Relaxed structures from a DFT study of the reaction O-H* + WF6 → O-WF5* + HF (first ligand exchange) on hydroxylated monoclinic HfO2(001), with 7.6 bridging OH per nm²

They can include metastable forms, forms that only their symmetry keeps from distorting, and reference structures, such as a clean host or a free molecule. Many lattices were held, and may come from another functional. Learned potentials proposed many of the starting structures, and made any amorphous part.

A slab (6 F, 16 H, 32 Hf, 72 O and 1 W atoms), relaxed in r2SCAN+rVV10 with the first 36 atoms held:
127
Lattice="10.179 0 0 0 10.3684 0 0 0 27.5" pbc="T T F"
H 3.292 1.962 6
H 8.381 1.962 6.001
H 3.289 7.146 6
H 8.379 7.145 6
O 3.831 1.323 6.473
O 8.92 1.323 6.473
O 3.829 6.508 6.472
O 8.919 6.507 6.472
H 0.565 0.193 6.641
H 5.654 0.192 6.641
H 0.564 5.377 6.64
H 5.653 5.374 6.643
O 4.339 3.886 6.775
O 9.429 3.885 6.775
O 4.34 9.069 6.774
O 9.429 9.069 6.774
O 1.188 0.791 7.1
O 6.277 0.791 7.099
O 1.187 5.975 7.099
O 6.276 5.973 7.1
Hf 2.993 4.966 7.691
Hf 8.083 4.966 7.691
Hf 2.994 10.15 7.691
Hf 8.083 10.15 7.691
Hf 5.069 2.405 7.925
Hf 10.159 2.406 7.924
Hf 5.069 7.59 7.924
Hf 10.158 7.59 7.924
O 1.733 3.438 8.218
O 6.823 3.437 8.218
O 1.733 8.621 8.218
O 6.823 8.621 8.218
O 3.591 1.225 9.029
O 8.681 1.225 9.029
O 3.591 6.409 9.028
O 8.681 6.409 9.028
O 4.033 3.882 9.3
O 9.123 3.884 9.299
O 4.036 9.07 9.313
O 9.116 9.07 9.326
O 0.812 1.639 9.829
O 5.912 1.632 9.821
O 0.82 6.828 9.813
O 5.91 6.823 9.809
Hf 2.462 2.77 10.189
Hf 7.556 2.769 10.193
Hf 2.459 7.961 10.198
Hf 7.542 7.961 10.205
Hf 4.691 5.406 10.637
Hf 9.787 5.407 10.637
Hf 4.713 0.213 10.658
Hf 9.79 0.218 10.667
O 6.371 4.244 10.934
O 1.292 4.26 10.926
O 1.294 9.439 10.951
O 6.395 9.44 10.976
O 3.138 1.325 11.597
O 8.212 1.332 11.63
O 3.131 6.518 11.589
O 8.219 6.52 11.589
O 8.702 3.848 11.842
O 3.607 3.844 11.853
O 3.626 9.031 11.882
O 8.706 9.044 11.928
O 0.373 0.914 12.514
O 5.478 0.923 12.515
O 0.37 6.114 12.486
O 5.474 6.127 12.46
Hf 2.043 4.95 12.796
Hf 7.145 4.97 12.772
Hf 2.061 10.124 12.836
Hf 7.155 10.139 12.872
Hf 4.235 2.369 13.239
Hf 9.365 2.394 13.255
Hf 4.289 7.571 13.261
Hf 9.39 7.579 13.283
O 0.816 3.545 13.604
O 5.884 3.565 13.627
O 0.865 8.691 13.621
O 5.97 8.69 13.631
O 2.726 6.452 14.148
O 2.689 1.274 14.167
O 7.811 6.452 14.153
O 7.775 1.293 14.27
O 3.143 3.924 14.411
O 8.223 3.957 14.372
O 3.178 9.124 14.468
O 8.287 9.115 14.589
O 5.099 6.754 15.126
O 4.98 1.71 15.158
O 10.088 1.741 15.157
O 10.145 6.837 15.181
Hf 6.668 2.799 15.408
Hf 1.657 2.762 15.532
Hf 1.706 7.91 15.506
Hf 6.774 7.884 15.488
Hf 3.756 5.356 15.764
Hf 8.866 5.361 15.757
Hf 3.715 0.244 15.889
Hf 8.932 0.294 15.93
O 5.344 9.205 16.234
O 0.369 9.389 16.28
O 5.554 4.347 16.383
O 0.48 4.391 16.35
O 2.298 1.307 16.688
O 2.464 6.479 16.702
O 7.612 6.529 16.73
O 7.077 1.127 16.781
O 8.045 3.645 16.792
H 6.188 4.926 16.844
H 1.11 4.973 16.821
O 2.928 3.824 16.958
O 2.755 9.055 17.035
H 0.871 9.831 16.991
H 5.263 8.98 17.179
O 7.728 9.26 17.273
H 3.361 3.199 17.547
F 4.866 0.865 17.736
F 9.499 0.925 17.698
H 8.156 3.301 17.69
H 3.126 8.441 17.675
H 8.191 8.637 17.853
W 6.705 0.423 18.467
F 5.756 9.147 18.776
F 7.396 2.095 18.983
F 7.981 10.104 19.599
F 5.692 0.857 19.962

A slab (6 F, 16 H, 32 Hf, 72 O and 1 W atoms), relaxed in r2SCAN+rVV10 with the first 36 atoms held:
127
Lattice="10.179 0 0 0 10.3684 0 0 0 27.5" pbc="T T F"
H 3.292 1.962 6
H 8.381 1.962 6.001
H 3.289 7.146 6
H 8.379 7.145 6
O 3.831 1.323 6.473
O 8.92 1.323 6.473
O 3.829 6.508 6.472
O 8.919 6.507 6.472
H 0.565 0.193 6.641
H 5.654 0.192 6.641
H 0.564 5.377 6.64
H 5.653 5.374 6.643
O 4.339 3.886 6.775
O 9.429 3.885 6.775
O 4.34 9.069 6.774
O 9.429 9.069 6.774
O 1.188 0.791 7.1
O 6.277 0.791 7.099
O 1.187 5.975 7.099
O 6.276 5.973 7.1
Hf 2.993 4.966 7.691
Hf 8.083 4.966 7.691
Hf 2.994 10.15 7.691
Hf 8.083 10.15 7.691
Hf 5.069 2.405 7.925
Hf 10.159 2.406 7.924
Hf 5.069 7.59 7.924
Hf 10.158 7.59 7.924
O 1.733 3.438 8.218
O 6.823 3.437 8.218
O 1.733 8.621 8.218
O 6.823 8.621 8.218
O 3.591 1.225 9.029
O 8.681 1.225 9.029
O 3.591 6.409 9.028
O 8.681 6.409 9.028
O 4.036 3.884 9.298
O 9.122 3.885 9.299
O 4.037 9.07 9.308
O 9.12 9.073 9.322
O 5.91 1.633 9.819
O 0.802 1.656 9.847
O 0.809 6.843 9.83
O 5.909 6.824 9.814
Hf 2.467 2.771 10.191
Hf 7.554 2.767 10.19
Hf 2.459 7.967 10.2
Hf 7.546 7.959 10.2
Hf 4.691 5.405 10.641
Hf 9.789 5.4 10.637
Hf 4.704 0.215 10.651
Hf 9.796 0.213 10.673
O 6.37 4.243 10.937
O 1.305 4.273 10.91
O 1.317 9.47 10.935
O 6.391 9.442 10.961
O 3.135 1.324 11.597
O 8.21 1.332 11.628
O 3.124 6.518 11.59
O 8.22 6.518 11.587
O 3.616 3.839 11.846
O 8.698 3.844 11.84
O 3.634 9.031 11.872
O 8.704 9.036 11.909
O 5.474 0.921 12.508
O 0.347 6.062 12.51
O 5.463 6.114 12.479
O 0.344 0.868 12.564
Hf 2.051 4.943 12.789
Hf 7.144 4.972 12.776
Hf 2.082 10.129 12.849
Hf 7.136 10.127 12.845
Hf 4.249 2.374 13.25
Hf 9.346 2.397 13.247
Hf 4.275 7.582 13.26
Hf 9.399 7.573 13.265
O 0.926 8.615 13.538
O 0.834 3.493 13.563
O 5.899 3.572 13.649
O 5.977 8.665 13.618
O 2.732 6.448 14.146
O 2.706 1.3 14.165
O 7.809 6.444 14.152
O 7.742 1.261 14.268
O 3.139 3.942 14.389
O 8.229 3.949 14.383
O 3.217 9.124 14.463
O 8.296 9.092 14.54
O 5.008 1.74 15.168
O 9.993 1.81 15.198
O 5.054 6.797 15.179
O 10.124 6.906 15.199
Hf 6.681 2.818 15.437
Hf 1.625 2.749 15.5
Hf 1.737 7.897 15.481
Hf 6.736 7.88 15.497
Hf 8.87 5.393 15.746
Hf 8.938 0.22 15.793
Hf 3.737 5.331 15.775
Hf 3.732 0.279 15.968
O 0.498 9.553 16.072
O 0.492 4.423 16.291
O 5.538 9.368 16.257
O 5.563 4.373 16.384
H 1.104 10.271 16.472
O 2.053 1.17 16.603
H 1.143 5.082 16.651
O 2.344 6.358 16.674
O 7.621 6.571 16.734
O 8.04 3.744 16.837
H 6.194 4.955 16.845
O 7.261 1.229 16.923
O 2.973 3.685 16.895
O 2.891 8.933 16.933
H 5.65 9.499 17.213
O 7.992 9.284 17.291
H 3.417 3.08 17.503
F 4.446 0.884 17.689
H 8.498 8.594 17.744
F 9.488 0.783 17.774
H 8.216 3.499 17.753
H 2.784 8.839 17.883
W 7.605 0.651 18.625
F 6.295 9.727 18.997
F 8.467 2.169 19.325
F 6.251 1.641 19.39
F 8.632 10.017 19.802

A slab (6 F, 16 H, 32 Hf, 72 O and 1 W atoms), relaxed in r2SCAN+rVV10 with the first 36 atoms held:
127
Lattice="10.179 0 0 0 10.3684 0 0 0 27.5" pbc="T T F"
H 3.292 1.962 6
H 8.381 1.962 6.001
H 3.289 7.146 6
H 8.379 7.145 6
O 3.831 1.323 6.473
O 8.92 1.323 6.473
O 3.829 6.508 6.472
O 8.919 6.507 6.472
H 0.565 0.193 6.641
H 5.654 0.192 6.641
H 0.564 5.377 6.64
H 5.653 5.374 6.643
O 4.339 3.886 6.775
O 9.429 3.885 6.775
O 4.34 9.069 6.774
O 9.429 9.069 6.774
O 1.188 0.791 7.1
O 6.277 0.791 7.099
O 1.187 5.975 7.099
O 6.276 5.973 7.1
Hf 2.993 4.966 7.691
Hf 8.083 4.966 7.691
Hf 2.994 10.15 7.691
Hf 8.083 10.15 7.691
Hf 5.069 2.405 7.925
Hf 10.159 2.406 7.924
Hf 5.069 7.59 7.924
Hf 10.158 7.59 7.924
O 1.733 3.438 8.218
O 6.823 3.437 8.218
O 1.733 8.621 8.218
O 6.823 8.621 8.218
O 3.591 1.225 9.029
O 8.681 1.225 9.029
O 3.591 6.409 9.028
O 8.681 6.409 9.028
O 4.036 3.883 9.298
O 9.122 3.887 9.302
O 4.039 9.073 9.304
O 9.119 9.073 9.321
O 5.905 1.642 9.827
O 0.8 1.659 9.848
O 0.807 6.846 9.833
O 5.905 6.829 9.823
Hf 2.466 2.77 10.191
Hf 7.554 2.769 10.193
Hf 2.462 7.965 10.195
Hf 7.545 7.963 10.201
Hf 4.697 5.397 10.641
Hf 9.788 5.404 10.64
Hf 4.704 0.215 10.652
Hf 9.791 0.214 10.67
O 6.38 4.246 10.937
O 1.311 4.281 10.904
O 1.315 9.473 10.922
O 6.401 9.461 10.95
O 3.137 1.324 11.592
O 8.208 1.336 11.63
O 3.129 6.512 11.587
O 8.216 6.519 11.586
O 3.62 3.83 11.852
O 8.706 3.846 11.85
O 3.631 9.023 11.858
O 8.704 9.036 11.909
O 5.464 0.909 12.534
O 0.341 6.059 12.521
O 5.456 6.083 12.49
O 0.339 0.866 12.559
Hf 2.043 4.933 12.79
Hf 7.157 4.971 12.79
Hf 2.072 10.128 12.826
Hf 7.141 10.133 12.845
Hf 4.276 7.562 13.238
Hf 4.252 2.379 13.257
Hf 9.356 2.405 13.255
Hf 9.379 7.572 13.271
O 0.864 3.461 13.546
O 0.91 8.625 13.539
O 5.989 8.638 13.562
O 5.92 3.55 13.652
O 2.735 1.271 14.149
O 2.709 6.44 14.14
O 7.816 6.434 14.147
O 7.757 1.274 14.27
O 3.152 3.927 14.397
O 8.251 3.946 14.414
O 3.209 9.119 14.429
O 8.285 9.109 14.547
O 10.037 1.795 15.203
O 5.014 6.834 15.172
O 10.108 6.945 15.223
O 5.001 1.772 15.261
Hf 1.674 2.72 15.509
Hf 6.694 2.84 15.45
Hf 1.724 7.907 15.474
Hf 6.629 8.013 15.535
Hf 8.959 0.223 15.775
Hf 3.724 5.35 15.762
Hf 8.829 5.459 15.758
Hf 3.818 0.155 15.886
O 0.538 9.582 16.087
O 0.481 4.42 16.227
O 5.52 9.451 16.222
O 5.553 4.417 16.368
H 1.14 10.245 16.545
O 2.222 1.188 16.615
H 1.104 5.031 16.678
H 6.178 5.075 16.732
O 2.393 6.424 16.69
O 7.572 6.638 16.734
O 7.385 1.263 16.902
O 2.931 3.757 16.93
O 8.003 3.815 16.874
O 2.842 8.954 16.975
O 8.032 9.362 17.353
H 3.371 3.16 17.542
H 3.328 8.322 17.511
F 9.582 0.833 17.802
H 7.851 3.814 17.825
H 8.498 8.638 17.798
F 4.31 0.723 18.025
H 5.021 0.218 18.433
W 7.75 0.702 18.615
F 6.25 9.96 19.047
F 6.399 1.913 19.097
F 8.646 1.997 19.595
F 8.597 9.879 19.77

A slab (6 F, 16 H, 32 Hf, 72 O and 1 W atoms), relaxed in r2SCAN+rVV10 with the first 36 atoms held:
127
Lattice="10.179 0 0 0 10.3684 0 0 0 27.5" pbc="T T F"
H 3.292 1.962 6
H 8.381 1.962 6.001
H 3.289 7.146 6
H 8.379 7.145 6
O 3.831 1.323 6.473
O 8.92 1.323 6.473
O 3.829 6.508 6.472
O 8.919 6.507 6.472
H 0.565 0.193 6.641
H 5.654 0.192 6.641
H 0.564 5.377 6.64
H 5.653 5.374 6.643
O 4.339 3.886 6.775
O 9.429 3.885 6.775
O 4.34 9.069 6.774
O 9.429 9.069 6.774
O 1.188 0.791 7.1
O 6.277 0.791 7.099
O 1.187 5.975 7.099
O 6.276 5.973 7.1
Hf 2.993 4.966 7.691
Hf 8.083 4.966 7.691
Hf 2.994 10.15 7.691
Hf 8.083 10.15 7.691
Hf 5.069 2.405 7.925
Hf 10.159 2.406 7.924
Hf 5.069 7.59 7.924
Hf 10.158 7.59 7.924
O 1.733 3.438 8.218
O 6.823 3.437 8.218
O 1.733 8.621 8.218
O 6.823 8.621 8.218
O 3.591 1.225 9.029
O 8.681 1.225 9.029
O 3.591 6.409 9.028
O 8.681 6.409 9.028
O 4.034 3.886 9.303
O 9.122 3.885 9.303
O 4.038 9.073 9.305
O 9.121 9.074 9.31
O 5.904 1.644 9.832
O 0.806 1.65 9.836
O 0.812 6.834 9.83
O 5.901 6.831 9.827
Hf 2.464 2.769 10.191
Hf 7.557 2.768 10.198
Hf 2.465 7.959 10.194
Hf 7.548 7.963 10.197
Hf 4.693 5.401 10.644
Hf 9.788 5.398 10.643
Hf 4.705 0.213 10.656
Hf 9.784 0.218 10.66
O 1.301 4.262 10.927
O 6.383 4.252 10.933
O 1.302 9.459 10.922
O 6.395 9.455 10.951
O 3.132 1.328 11.597
O 8.204 1.329 11.633
O 3.128 6.509 11.59
O 8.217 6.511 11.582
O 3.618 3.835 11.86
O 8.709 3.829 11.856
O 3.624 9.022 11.855
O 8.706 9.031 11.872
O 0.349 0.889 12.537
O 5.449 0.901 12.543
O 0.349 6.07 12.519
O 5.456 6.083 12.502
Hf 2.041 4.935 12.803
Hf 7.152 4.955 12.782
Hf 2.058 10.129 12.802
Hf 7.152 10.143 12.842
Hf 9.385 7.591 13.25
Hf 4.257 2.391 13.26
Hf 9.358 2.384 13.291
Hf 4.287 7.572 13.251
O 0.84 3.492 13.605
O 5.929 3.52 13.625
O 0.888 8.662 13.565
O 5.978 8.667 13.589
O 2.705 6.452 14.145
O 7.809 6.464 14.134
O 2.696 1.271 14.162
O 7.76 1.281 14.281
O 3.149 3.932 14.414
O 8.245 3.947 14.395
O 3.182 9.125 14.411
O 8.303 9.145 14.454
O 5.007 6.898 15.194
O 10.094 6.95 15.217
O 4.971 1.774 15.258
O 10.066 1.75 15.253
Hf 1.665 2.761 15.549
Hf 6.683 2.838 15.496
Hf 1.698 7.927 15.492
Hf 6.77 7.918 15.484
Hf 8.86 5.4 15.727
Hf 3.715 0.219 15.782
Hf 3.729 5.392 15.764
Hf 8.876 0.204 15.862
O 0.485 9.539 16.211
O 5.498 9.475 16.201
O 0.513 4.436 16.278
O 5.573 4.471 16.282
H 6.216 5.146 16.617
O 2.381 1.306 16.706
O 7.483 6.436 16.678
O 2.404 6.489 16.701
O 7.321 1.266 16.845
O 8.051 3.796 16.828
H 1.123 5.039 16.755
H 1.028 10.054 16.842
O 2.94 3.842 16.961
O 2.858 9.045 16.974
O 7.901 9.011 16.973
H 5.843 9.751 17.072
H 3.427 3.241 17.533
H 3.344 8.414 17.511
H 8.328 8.455 17.633
H 7.87 3.853 17.772
F 9.314 0.715 17.924
F 6.18 2.587 18.431
F 5.886 0.1 18.591
W 7.459 1.173 18.753
F 8.568 2.592 19.199
F 8.086 10.028 19.618
F 6.779 1.506 20.451

A slab (6 F, 16 H, 32 Hf, 72 O and 1 W atoms), relaxed in r2SCAN+rVV10 with the first 36 atoms held:
127
Lattice="10.179 0 0 0 10.3684 0 0 0 27.5" pbc="T T F"
H 3.292 1.962 6
H 8.381 1.962 6.001
H 3.289 7.146 6
H 8.379 7.145 6
O 3.831 1.323 6.473
O 8.92 1.323 6.473
O 3.829 6.508 6.472
O 8.919 6.507 6.472
H 0.565 0.193 6.641
H 5.654 0.192 6.641
H 0.564 5.377 6.64
H 5.653 5.374 6.643
O 4.339 3.886 6.775
O 9.429 3.885 6.775
O 4.34 9.069 6.774
O 9.429 9.069 6.774
O 1.188 0.791 7.1
O 6.277 0.791 7.099
O 1.187 5.975 7.099
O 6.276 5.973 7.1
Hf 2.993 4.966 7.691
Hf 8.083 4.966 7.691
Hf 2.994 10.15 7.691
Hf 8.083 10.15 7.691
Hf 5.069 2.405 7.925
Hf 10.159 2.406 7.924
Hf 5.069 7.59 7.924
Hf 10.158 7.59 7.924
O 1.733 3.438 8.218
O 6.823 3.437 8.218
O 1.733 8.621 8.218
O 6.823 8.621 8.218
O 3.591 1.225 9.029
O 8.681 1.225 9.029
O 3.591 6.409 9.028
O 8.681 6.409 9.028
O 4.027 3.885 9.326
O 9.126 3.886 9.313
O 4.033 9.068 9.299
O 9.123 9.067 9.3
O 0.82 1.639 9.81
O 5.909 1.644 9.813
O 0.822 6.816 9.82
O 5.902 6.823 9.828
Hf 2.452 2.777 10.206
Hf 7.549 2.777 10.198
Hf 2.466 7.953 10.193
Hf 7.552 7.955 10.189
Hf 4.698 0.222 10.638
Hf 9.78 0.222 10.637
Hf 4.7 5.402 10.667
Hf 9.802 5.397 10.657
O 1.281 9.428 10.934
O 6.382 9.444 10.926
O 1.305 4.256 10.976
O 6.383 4.255 10.951
O 3.129 1.335 11.59
O 8.22 1.334 11.59
O 3.122 6.517 11.629
O 8.227 6.51 11.596
O 3.612 9.032 11.841
O 8.715 3.847 11.882
O 3.616 3.86 11.928
O 8.696 9.029 11.853
O 0.384 0.943 12.461
O 5.459 0.93 12.486
O 0.388 6.107 12.515
O 5.463 6.098 12.513
Hf 7.15 4.94 12.835
Hf 7.132 10.134 12.797
Hf 2.055 10.154 12.773
Hf 2.065 4.955 12.872
Hf 9.324 7.553 13.238
Hf 4.3 2.395 13.283
Hf 9.378 2.387 13.261
Hf 4.275 7.579 13.255
O 0.88 3.506 13.63
O 5.953 3.508 13.621
O 0.794 8.75 13.627
O 5.905 8.73 13.604
O 7.815 1.268 14.148
O 2.72 1.269 14.153
O 7.778 6.458 14.166
O 2.685 6.478 14.27
O 3.133 9.141 14.371
O 8.231 9.109 14.411
O 8.266 3.939 14.467
O 3.197 3.932 14.59
O 0.008 1.571 15.127
O 5.055 1.652 15.181
O 4.997 6.925 15.157
O 10.067 6.895 15.157
Hf 1.578 7.983 15.408
Hf 1.684 2.701 15.489
Hf 6.794 2.725 15.507
Hf 6.745 7.947 15.532
Hf 3.775 0.176 15.757
Hf 8.844 0.172 15.764
Hf 8.803 5.43 15.886
Hf 3.841 5.479 15.932
O 0.254 4.024 16.232
O 5.456 4.204 16.282
O 0.464 9.531 16.382
O 5.568 9.576 16.351
O 2.522 1.345 16.73
O 7.552 1.294 16.703
O 7.385 6.492 16.687
O 1.986 6.311 16.779
O 2.955 8.829 16.792
H 1.098 10.109 16.845
H 6.198 10.157 16.822
O 7.844 3.871 17.034
H 5.96 4.647 16.992
O 8.017 9.008 16.958
H 0.168 3.795 17.175
O 2.637 4.077 17.274
H 8.451 8.383 17.546
H 8.211 3.262 17.681
F 4.409 6.114 17.697
F 9.949 6.053 17.733
H 3.061 8.487 17.69
H 3.1 3.455 17.855
W 1.606 5.607 18.465
F 0.66 3.961 18.772
F 2.288 7.285 18.979
F 2.885 4.928 19.599
F 0.591 6.036 19.96

A slab (6 F, 16 H, 32 Hf, 72 O and 1 W atoms), relaxed in r2SCAN+rVV10 with the first 36 atoms held:
127
Lattice="10.179 0 0 0 10.3684 0 0 0 27.5" pbc="T T F"
H 3.292 1.962 6
H 8.381 1.962 6.001
H 3.289 7.146 6
H 8.379 7.145 6
O 3.831 1.323 6.473
O 8.92 1.323 6.473
O 3.829 6.508 6.472
O 8.919 6.507 6.472
H 0.565 0.193 6.641
H 5.654 0.192 6.641
H 0.564 5.377 6.64
H 5.653 5.374 6.643
O 4.339 3.886 6.775
O 9.429 3.885 6.775
O 4.34 9.069 6.774
O 9.429 9.069 6.774
O 1.188 0.791 7.1
O 6.277 0.791 7.099
O 1.187 5.975 7.099
O 6.276 5.973 7.1
Hf 2.993 4.966 7.691
Hf 8.083 4.966 7.691
Hf 2.994 10.15 7.691
Hf 8.083 10.15 7.691
Hf 5.069 2.405 7.925
Hf 10.159 2.406 7.924
Hf 5.069 7.59 7.924
Hf 10.158 7.59 7.924
O 1.733 3.438 8.218
O 6.823 3.437 8.218
O 1.733 8.621 8.218
O 6.823 8.621 8.218
O 3.591 1.225 9.029
O 8.681 1.225 9.029
O 3.591 6.409 9.028
O 8.681 6.409 9.028
O 4.033 3.891 9.313
O 9.124 3.888 9.312
O 4.036 9.069 9.293
O 9.121 9.068 9.3
O 0.813 1.646 9.815
O 5.903 1.65 9.83
O 0.817 6.823 9.83
O 5.896 6.832 9.84
Hf 2.457 2.778 10.194
Hf 7.549 2.78 10.202
Hf 2.473 7.948 10.192
Hf 7.552 7.956 10.191
Hf 4.7 0.21 10.636
Hf 9.775 0.223 10.638
Hf 4.703 5.397 10.671
Hf 9.798 5.397 10.658
O 6.392 4.27 10.946
O 1.29 9.44 10.908
O 6.386 9.445 10.931
O 1.305 4.266 10.956
O 3.133 1.325 11.565
O 8.206 1.328 11.597
O 3.116 6.504 11.644
O 8.217 6.511 11.603
O 3.62 8.998 11.827
O 3.62 3.843 11.876
O 8.714 3.843 11.879
O 8.694 9.025 11.853
O 0.372 0.928 12.469
O 5.433 0.886 12.52
O 0.366 6.094 12.531
O 5.441 6.065 12.554
Hf 2.067 10.161 12.732
Hf 2.059 4.951 12.847
Hf 7.166 4.951 12.842
Hf 7.126 10.123 12.809
Hf 9.319 7.56 13.246
Hf 4.326 2.425 13.255
Hf 9.361 2.38 13.264
Hf 4.259 7.554 13.293
O 0.89 3.467 13.59
O 6.013 3.47 13.591
O 5.908 8.672 13.611
O 0.796 8.753 13.588
O 2.755 1.288 14.101
O 7.782 1.273 14.16
O 7.777 6.464 14.187
O 2.647 6.469 14.308
O 3.136 9.157 14.313
O 3.222 3.997 14.449
O 8.22 9.115 14.408
O 8.3 3.963 14.479
O 10.127 1.61 15.147
O 5.009 1.773 15.238
O 10.059 6.938 15.185
O 4.926 6.932 15.293
Hf 1.704 2.646 15.43
Hf 1.572 8.045 15.381
Hf 6.788 2.767 15.533
Hf 6.73 7.916 15.537
Hf 3.791 0.182 15.695
Hf 8.82 0.172 15.773
Hf 3.733 5.374 15.939
Hf 8.862 5.416 15.908
O 0.401 4.126 16.204
O 5.559 4.435 16.216
O 5.612 9.62 16.293
O 0.468 9.575 16.364
O 2.347 1.116 16.634
H 6.179 5.09 16.634
H 1.139 10.262 16.642
O 7.509 1.287 16.71
O 7.36 6.42 16.699
O 3.028 8.85 16.684
H 6.233 10.243 16.729
O 2.927 3.647 16.832
O 1.991 6.506 16.883
O 8.025 8.956 16.941
O 7.934 3.843 17.034
H 0.67 4.23 17.128
H 8.386 3.181 17.564
H 8.462 8.369 17.565
H 3.046 8.69 17.639
H 3.049 3.359 17.739
F 10.012 6.071 17.857
F 3.69 5.652 18.146
F 1.359 4.426 18.746
W 1.715 6.27 18.69
F 2.7 7.855 18.982
F 0.525 7.216 19.726
F 2.525 5.786 20.285

A slab (6 F, 16 H, 32 Hf, 72 O and 1 W atoms), relaxed in r2SCAN+rVV10 with the first 36 atoms held:
127
Lattice="10.179 0 0 0 10.3684 0 0 0 27.5" pbc="T T F"
H 3.292 1.962 6
H 8.381 1.962 6.001
H 3.289 7.146 6
H 8.379 7.145 6
O 3.831 1.323 6.473
O 8.92 1.323 6.473
O 3.829 6.508 6.472
O 8.919 6.507 6.472
H 0.565 0.193 6.641
H 5.654 0.192 6.641
H 0.564 5.377 6.64
H 5.653 5.374 6.643
O 4.339 3.886 6.775
O 9.429 3.885 6.775
O 4.34 9.069 6.774
O 9.429 9.069 6.774
O 1.188 0.791 7.1
O 6.277 0.791 7.099
O 1.187 5.975 7.099
O 6.276 5.973 7.1
Hf 2.993 4.966 7.691
Hf 8.083 4.966 7.691
Hf 2.994 10.15 7.691
Hf 8.083 10.15 7.691
Hf 5.069 2.405 7.925
Hf 10.159 2.406 7.924
Hf 5.069 7.59 7.924
Hf 10.158 7.59 7.924
O 1.733 3.438 8.218
O 6.823 3.437 8.218
O 1.733 8.621 8.218
O 6.823 8.621 8.218
O 3.591 1.225 9.029
O 8.681 1.225 9.029
O 3.591 6.409 9.028
O 8.681 6.409 9.028
O 4.034 3.886 9.303
O 9.122 3.885 9.302
O 4.038 9.073 9.305
O 9.121 9.074 9.31
O 5.904 1.645 9.833
O 0.806 1.651 9.836
O 0.812 6.834 9.83
O 5.901 6.831 9.826
Hf 2.464 2.769 10.192
Hf 7.557 2.769 10.198
Hf 2.465 7.959 10.194
Hf 7.548 7.963 10.198
Hf 4.693 5.401 10.644
Hf 9.787 5.399 10.643
Hf 4.705 0.214 10.656
Hf 9.784 0.218 10.66
O 1.301 4.263 10.927
O 6.383 4.253 10.933
O 1.302 9.46 10.922
O 6.395 9.456 10.951
O 3.132 1.328 11.597
O 8.204 1.329 11.632
O 3.127 6.51 11.59
O 8.217 6.512 11.582
O 3.618 3.835 11.86
O 8.709 3.829 11.856
O 3.625 9.022 11.855
O 8.705 9.031 11.872
O 0.348 0.889 12.536
O 5.449 0.902 12.543
O 0.348 6.07 12.518
O 5.455 6.084 12.501
Hf 2.041 4.936 12.803
Hf 7.152 4.955 12.782
Hf 2.058 10.129 12.802
Hf 7.152 10.144 12.842
Hf 9.384 7.591 13.25
Hf 4.257 2.392 13.26
Hf 9.358 2.385 13.291
Hf 4.287 7.572 13.252
O 0.84 3.492 13.604
O 5.929 3.521 13.624
O 0.888 8.662 13.565
O 5.978 8.667 13.589
O 2.705 6.453 14.145
O 7.808 6.465 14.134
O 2.696 1.272 14.163
O 7.759 1.283 14.281
O 3.149 3.933 14.414
O 8.245 3.948 14.395
O 3.181 9.126 14.411
O 8.304 9.146 14.453
O 5.006 6.899 15.194
O 10.094 6.95 15.217
O 4.971 1.775 15.258
O 10.065 1.751 15.253
Hf 1.665 2.76 15.549
Hf 6.683 2.839 15.494
Hf 1.697 7.927 15.492
Hf 6.77 7.919 15.484
Hf 8.86 5.401 15.727
Hf 3.715 0.219 15.783
Hf 3.728 5.392 15.765
Hf 8.875 0.206 15.863
O 0.485 9.541 16.21
O 5.499 9.477 16.202
O 0.513 4.436 16.276
O 5.573 4.472 16.282
H 6.214 5.147 16.617
O 2.379 1.305 16.706
O 7.482 6.437 16.678
O 2.402 6.488 16.701
O 7.32 1.269 16.846
O 8.05 3.797 16.829
H 1.123 5.039 16.753
H 1.028 10.058 16.84
O 2.94 3.841 16.96
O 2.858 9.045 16.974
O 7.902 9.011 16.972
H 5.844 9.756 17.071
H 3.425 3.242 17.536
H 3.344 8.414 17.513
H 8.322 8.46 17.639
H 7.857 3.862 17.771
F 9.315 0.719 17.923
F 6.187 2.597 18.438
F 5.882 0.11 18.589
W 7.46 1.179 18.754
F 8.572 2.591 19.209
F 8.084 10.028 19.611
F 6.781 1.504 20.455
